Relaxed surfaces of BiO4N (P21/c)

Miller indices refer to the conventional cell with roughly a = 8.3 Å, b = 3.9 Å, c = 10.6 Å, beta = 103.5°. A slab's termination, or an adsorbate's site, needn't be the most stable one. Unless it was free, the lattice is the bulk crystal's, which may come from another functional.

A (100) slab (8 Bi, 8 N and 32 O atoms), relaxed in r2SCAN+rVV10:
48
Lattice="3.9243 0 0 0 10.4652 0 0 0 28.8062" pbc="T T F"
O 3.146 3.571 7.338
O 2.741 8.803 7.338
O 3.036 1.418 7.625
O 2.851 6.651 7.625
N 3.543 2.534 7.866
N 2.343 7.767 7.866
O 0.595 2.574 8.705
O 1.367 7.806 8.705
Bi 0.99 5.142 9.023
Bi 0.973 10.374 9.023
O 2.928 4.596 9.963
O 2.959 9.829 9.963
O 0.984 0.711 11.019
O 0.978 5.943 11.019
Bi 2.971 0.167 11.962
Bi 2.916 5.4 11.962
O 2.527 2.74 12.281
O 3.359 7.972 12.281
N 1.535 2.779 13.086
N 0.427 8.012 13.086
O 1.016 3.891 13.315
O 0.946 9.124 13.315
O 1.126 1.742 13.614
O 0.836 6.974 13.614
O 3.088 5.218 15.192
O 2.798 10.45 15.192
O 2.978 3.068 15.492
O 2.908 8.3 15.492
N 3.497 4.18 15.72
N 2.39 9.412 15.72
O 0.565 4.219 16.526
O 1.397 9.452 16.526
Bi 0.954 1.559 16.844
Bi 1.008 6.792 16.844
O 2.94 1.016 17.787
O 2.946 6.248 17.787
O 0.965 2.363 18.843
O 0.997 7.596 18.843
Bi 2.952 1.817 19.784
Bi 2.935 7.05 19.784
O 2.558 4.385 20.102
O 3.329 9.618 20.102
N 1.581 4.425 20.94
N 0.381 9.658 20.94
O 0.889 0.308 21.182
O 1.074 5.541 21.182
O 1.184 3.389 21.468
O 0.779 8.621 21.468

A (100) slab (12 Bi, 12 N and 48 O atoms), relaxed in r2SCAN+rVV10 with the first 28 atoms held:
72
Lattice="3.9243 0 0 0 10.4652 0 0 0 36.7985" pbc="T T F"
O 1.13 1.723 13.584
O 0.832 6.955 13.584
O 2.794 0.004 15.222
O 3.092 5.236 15.222
O 2.996 3.061 15.499
O 2.891 8.294 15.499
N 3.505 4.187 15.746
N 2.381 9.419 15.746
O 0.573 4.226 16.575
O 1.389 9.459 16.575
Bi 0.964 1.577 16.913
Bi 0.998 6.809 16.913
O 2.949 1.018 17.878
O 2.938 6.25 17.878
O 0.976 2.435 18.92
O 0.986 7.668 18.92
Bi 2.96 1.876 19.885
Bi 2.926 7.109 19.885
O 2.535 4.459 20.223
O 3.351 9.692 20.223
N 1.543 4.499 21.053
N 0.419 9.732 21.053
O 0.929 0.392 21.299
O 1.034 5.624 21.299
O 1.13 3.449 21.576
O 0.832 8.682 21.576
O 2.794 1.73 23.215
O 3.092 6.963 23.215
O 3.143 3.561 7.327
O 2.744 8.794 7.327
O 3.037 1.409 7.614
O 2.849 6.642 7.614
N 3.542 2.526 7.855
N 2.344 7.758 7.855
O 0.595 2.567 8.693
O 1.367 7.8 8.693
Bi 0.986 5.128 9.01
Bi 0.976 10.361 9.01
O 2.924 4.585 9.951
O 2.962 9.818 9.951
O 0.988 0.697 11.007
O 0.975 5.929 11.007
Bi 2.974 0.158 11.951
Bi 2.912 5.391 11.951
O 2.532 2.735 12.264
O 3.354 7.968 12.264
N 1.54 2.767 13.072
N 0.422 8 13.072
O 1.023 3.877 13.314
O 0.939 9.11 13.314
O 2.985 4.808 23.484
O 2.901 10.041 23.484
N 2.384 0.686 23.727
N 3.502 5.918 23.727
O 1.392 0.718 24.535
O 0.57 5.951 24.535
Bi 0.95 3.295 24.848
Bi 1.012 8.527 24.848
O 2.937 2.756 25.792
O 2.95 7.989 25.792
O 0.962 4.1 26.848
O 1 9.333 26.848
Bi 2.948 3.557 27.788
Bi 2.938 8.79 27.788
O 3.33 0.886 28.105
O 2.557 6.118 28.105
N 0.382 0.928 28.943
N 1.58 6.16 28.943
O 0.887 2.044 29.184
O 1.075 7.277 29.184
O 1.18 5.124 29.472
O 0.782 10.357 29.472
